Relaxed point defects in Pb8LiK7O12 (P1)

Each is one defect in a periodic cell, named by the atoms that it adds and removes. Nearby atoms may have rearranged, and its site needn't be the most stable one. Unless it was free, the lattice is the bulk crystal's, which may come from another functional.

One Pb vacancy (K21Li3O36Pb23), relaxed in r2SCAN:
83
Lattice="8.4045 -0.0233 8.4986 16.8149 -8.5383 8.5161 16.733 8.4275 0.0529" pbc="T T T"
O 16.727 6.116 1.937
Pb 18.896 6.268 2.04
O 2.397 -0.088 2.114
O 14.287 4.16 2.06
Pb 10.499 2.099 2.179
O 8.326 1.936 2.37
K 8.577 -0.266 4.024
K 16.577 4.36 4.019
O 10.555 -2.559 4.243
O 6.23 -1.797 4.207
O 18.887 5.874 4.225
K 12.443 -0.234 4.494
K 21.113 4.342 4.48
O 12.648 2.089 6.084
O 10.297 -0.063 6.157
O 18.644 -0.106 6.208
Pb 14.792 2.026 6.319
Pb 18.739 2.031 6.338
Pb 23.11 2 6.345
Pb 27.083 2.032 6.329
O 20.93 2.059 6.348
Pb 18.741 6.277 6.345
O 15.035 -4.338 6.404
Pb 18.794 -2.255 6.41
Pb 10.431 -2.177 6.397
O 15.026 4.194 6.38
O 23.33 4.17 6.419
Pb 23.054 6.352 6.412
Pb 14.747 -2.173 6.48
O 20.964 -2.226 6.744
O 20.901 6.268 6.748
O 12.586 -2.22 6.755
K 12.725 -4.492 8.341
K 21.106 -4.548 8.326
K 28.998 0.043 8.325
K 20.696 0.054 8.303
K 21.09 4.027 8.285
O 18.954 -6.161 8.426
K 12.302 0.21 8.363
O 23.373 1.677 8.503
O 14.965 1.75 8.501
O 26.888 2.045 8.527
O 18.48 2.119 8.511
O 31.09 1.754 8.591
K 24.946 -4.361 8.697
K 24.934 4.099 8.671
K 16.739 -4.625 8.78
Li 16.788 1.24 8.967
Li 25.189 1.182 8.986
Li 18.241 -7.134 9.906
O 16.827 -2.325 10.432
O 25.18 -2.314 10.466
Pb 14.682 -2.175 10.55
O 22.773 -4.341 10.618
Pb 18.975 -2.202 10.587
Pb 23.038 -2.155 10.631
Pb 27.334 -2.237 10.601
Pb 31.425 -2.183 10.586
Pb 22.941 1.982 10.641
Pb 22.968 -6.504 10.666
Pb 31.395 1.933 10.723
Pb 27.294 2.041 10.687
O 31.038 4.116 10.708
O 27.62 -0.085 10.806
O 19.279 -0.04 10.754
O 25.11 1.901 10.882
O 33.474 2.035 10.909
K 33.801 -0.236 12.387
K 16.684 -4.206 12.477
K 25.359 -0.334 12.536
K 24.999 -4.186 12.576
O 27.319 -2.609 12.749
O 31.416 -1.963 12.756
O 23.079 -1.944 12.805
K 37.493 -0.248 12.869
K 29.574 -4.17 12.977
K 21.191 -4.133 12.977
K 29.204 -0.307 12.996
O 20.923 -6.366 14.566
O 35.391 -0.126 14.639
Pb 23.08 -6.517 14.931
Pb 27.245 -6.438 14.856
Pb 31.533 -2.176 14.919
